Relaxed structures: Pm-3m LaCd(100) on I4/mmm NbGa3(001)

1 cell of LaCd(100) on 1 of NbGa3(001), with [001] along [100]; the film is strained by −3.2% and −3.2% in the plane and +5.8% along its normal. The learned potential PET-MAD placed the film on the substrate, for up to three pairs of terminations. DFT then relaxed up to 6 Å on each side of the interface, with the rest of the substrate held and the rest of the film rigid, and the same atoms of each slab alone.

The interface (3 Cd, 9 Ga, 3 La and 3 Nb atoms), relaxed in r2SCAN+rVV10:
18
Lattice="3.7789 0 0 0 3.7789 0 0 0 38.4" pbc="T T F"
Ga 0.009 3.773 7.239
Nb 1.894 1.888 7.714
Ga 0.004 1.89 9.749
Ga 1.894 3.778 9.749
Ga 1.893 1.888 11.864
Nb 0.002 3.778 12.003
Ga 0.003 1.889 14.148
Ga 1.891 3.778 14.148
Nb 1.892 1.889 16.361
Ga 0.002 3.779 16.425
Ga 1.891 0 18.521
Ga 0.001 1.889 18.521
La 1.89 1.89 20.95
Cd 3.778 0.002 23.117
La 1.888 1.892 25.09
Cd 3.776 0.002 27.19
La 1.882 1.884 29.242
Cd 3.774 3.774 31.185

The strained slab of Pm-3m LaCd(100) alone (3 Cd and 3 La atoms), relaxed in r2SCAN+rVV10:
6
Lattice="3.7789 0 0 0 3.7789 0 0 0 24" pbc="T T F"
La 1.88 1.894 6.938
Cd 3.77 0.005 8.86
La 1.88 1.894 10.947
Cd 3.771 0.004 13.027
La 1.877 1.886 15.079
Cd 3.769 3.777 17.022

The interface (3 Cd, 9 Ga, 3 La and 3 Nb atoms), relaxed in r2SCAN+rVV10:
18
Lattice="3.7789 0 0 0 3.7789 0 0 0 38.4" pbc="T T F"
Ga 1.885 0.005 7.26
Ga 0.001 1.897 7.273
Ga 1.895 1.889 9.433
Nb 0.003 3.777 9.594
Ga 1.891 0.002 11.693
Ga 0.003 1.89 11.693
Nb 1.895 1.887 13.905
Ga 0.004 3.776 13.863
Ga 3.777 1.886 16.069
Ga 1.898 3.768 16.064
Nb 0.024 0.001 18.116
Ga 1.891 1.878 18.676
La 3.672 3.722 20.71
Cd 1.785 1.818 22.803
La 3.67 3.698 24.839
Cd 1.772 1.801 27.024
La 3.657 3.683 29.076
Cd 1.769 1.794 31.019

The interface (3 Cd, 9 Ga, 3 La and 3 Nb atoms), relaxed in r2SCAN+rVV10:
18
Lattice="3.7789 0 0 0 3.7789 0 0 0 38.4" pbc="T T F"
Ga 1.885 0.005 7.633
Ga 0.001 1.897 7.646
Ga 1.895 1.889 9.806
Nb 0.003 3.777 9.967
Ga 1.891 0.002 12.066
Ga 0.003 1.89 12.066
Nb 1.892 1.888 14.261
Ga 0.003 3.778 14.286
Ga 0.002 1.887 16.497
Ga 1.892 3.777 16.459
Nb 0.002 3.776 18.561
Ga 1.892 1.887 18.892
Cd 0.002 1.885 20.917
La 1.892 3.775 22.832
Cd 0.002 1.884 24.976
La 1.892 3.773 27.007
Cd 0.007 1.881 29.13
La 1.895 3.769 31.023

The strained slab of Pm-3m LaCd(100) alone (3 Cd and 3 La atoms), relaxed in r2SCAN+rVV10:
6
Lattice="3.7789 0 0 0 3.7789 0 0 0 24" pbc="T T F"
Cd 0.003 1.879 6.836
La 1.892 3.769 8.878
Cd 0.002 1.881 10.942
La 1.892 3.772 13.015
Cd 0.007 1.88 15.138
La 1.896 3.768 17.031
